Relaxed structures: SrRuP

In SrRuP, a fraction x of the Sr atoms was replaced by Ca. Every composition used one cell of 12 atoms with 4 of these sites, and the atoms and the lattice relaxed.

Sr3CaRu4P4 (I4mm), relaxed in PBEsol (our DFT code):
{"group": "I4mm", "cell": {"a": 5.647, "c": 17.084}, "sites": [["Ca", "2a", 0, 0, 0.8924], ["P", "2a", 0, 0, 0.1823], ["P", "2a", 0, 0, 0.6814], ["P", "4b", 0, 0.5, 0.3208], ["Ru", "8c", 0.2497, 0.2497, 0.7512], ["Sr", "2a", 0, 0, 0.404], ["Sr", "4b", 0, 0.5, 0.0968]]}

Sr3CaRu4P4 (I4mm), relaxed in HSE06 (our DFT code):
{"group": "I4mm", "cell": {"a": 5.667, "c": 17.66}, "sites": [["Ca", "2a", 0, 0, 0.8894], ["P", "2a", 0, 0, 0.1861], ["P", "2a", 0, 0, 0.6854], ["P", "4b", 0, 0.5, 0.3166], ["Ru", "8c", 0.2497, 0.2497, 0.7511], ["Sr", "2a", 0, 0, 0.401], ["Sr", "4b", 0, 0.5, 0.1002]]}

Sr3CaRu4P4 (I4mm), relaxed in optB88-vdW (CP2K):
{"group": "I4mm", "cell": {"a": 5.736, "c": 17.158}, "sites": [["Ca", "2a", 0, 0, 0.8932], ["P", "2a", 0, 0, 0.181], ["P", "2a", 0, 0, 0.6801], ["P", "4b", 0, 0.5, 0.3223], ["Ru", "8c", 0.2497, 0.2497, 0.7512], ["Sr", "2a", 0, 0, 0.405], ["Sr", "4b", 0, 0.5, 0.0956]]}

SrCaRu2P2 (Imma), relaxed in PBEsol (our DFT code):
{"group": "Imma", "cell": {"a": 5.636, "b": 5.643, "c": 16.52}, "sites": [["Ca", "4e", 0, 0.25, 0.3961], ["P", "4e", 0, 0.25, 0.1771], ["P", "4e", 0, 0.25, 0.6784], ["Ru", "8g", 0.25, 0.0007, 0.25], ["Sr", "4e", 0, 0.25, 0.9082]]}

SrCaRu2P2 (Imma), relaxed in GAM (VASP):
{"group": "Imma", "cell": {"a": 5.618, "b": 5.627, "c": 17.096}, "sites": [["Ca", "4e", 0, 0.25, 0.3954], ["P", "4e", 0, 0.25, 0.181], ["P", "4e", 0, 0.25, 0.6817], ["Ru", "8g", 0.25, 0.0004, 0.25], ["Sr", "4e", 0, 0.25, 0.9087]]}

SrCaRu2P2 (Imma), relaxed in HSE06 (our DFT code):
{"group": "Imma", "cell": {"a": 5.652, "b": 5.659, "c": 17.214}, "sites": [["Ca", "4e", 0, 0.25, 0.3924], ["P", "4e", 0, 0.25, 0.1821], ["P", "4e", 0, 0.25, 0.6829], ["Ru", "8g", 0.25, 0.0005, 0.25], ["Sr", "4e", 0, 0.25, 0.9043]]}

SrCaRu2P2 (Imma), relaxed in optB88-vdW (CP2K):
{"group": "Imma", "cell": {"a": 5.723, "b": 5.732, "c": 16.622}, "sites": [["Ca", "4e", 0, 0.25, 0.3965], ["P", "4e", 0, 0.25, 0.1756], ["P", "4e", 0, 0.25, 0.6771], ["Ru", "8g", 0.25, 0.0008, 0.25], ["Sr", "4e", 0, 0.25, 0.9089]]}

SrCa3Ru4P4 (I4mm), relaxed in PBEsol (our DFT code):
{"group": "I4mm", "cell": {"a": 5.637, "c": 15.75}, "sites": [["Ca", "2a", 0, 0, 0.098], ["Ca", "4b", 0, 0.5, 0.4021], ["P", "2a", 0, 0, 0.3289], ["P", "2a", 0, 0, 0.8271], ["P", "4b", 0, 0.5, 0.1754], ["Ru", "8c", 0.2496, 0.2496, 0.2514], ["Sr", "2a", 0, 0, 0.5857]]}

SrCa3Ru4P4 (I4mm), relaxed in HSE06 (our DFT code):
{"group": "I4mm", "cell": {"a": 5.646, "c": 16.6}, "sites": [["Ca", "2a", 0, 0, 0.1028], ["Ca", "4b", 0, 0.5, 0.3977], ["P", "2a", 0, 0, 0.3224], ["P", "2a", 0, 0, 0.8213], ["P", "4b", 0, 0.5, 0.1811], ["Ru", "8c", 0.2498, 0.2498, 0.2512], ["Sr", "2a", 0, 0, 0.5907]]}

SrCa3Ru4P4 (I4mm), relaxed in optB88-vdW (CP2K):
{"group": "I4mm", "cell": {"a": 5.728, "c": 15.706}, "sites": [["Ca", "2a", 0, 0, 0.0969], ["Ca", "4b", 0, 0.5, 0.4028], ["P", "2a", 0, 0, 0.3317], ["P", "2a", 0, 0, 0.8293], ["P", "4b", 0, 0.5, 0.1734], ["Ru", "8c", 0.2495, 0.2495, 0.2515], ["Sr", "2a", 0, 0, 0.584]]}

CaRuP (P4/nmm), relaxed in r2SCAN (our DFT code) (doubtful: the cell's symmetry or starting geometry may have kept it from a lower structure):
{"group": "P4/nmm", "origin": 2, "cell": {"a": 4.069, "c": 6.691}, "sites": [["Ca", "2c", 0.25, 0.25, 0.6667], ["P", "2c", 0.25, 0.25, 0.1825], ["Ru", "2a", 0.25, 0.75, 0]]}

CaRuP (P4/nmm), relaxed in optB88-vdW (CP2K):
{"group": "P4/nmm", "origin": 2, "cell": {"a": 4.111, "c": 6.64}, "sites": [["Ca", "2c", 0.25, 0.25, 0.3352], ["P", "2c", 0.25, 0.25, 0.8106], ["Ru", "2a", 0.25, 0.75, 0]]}
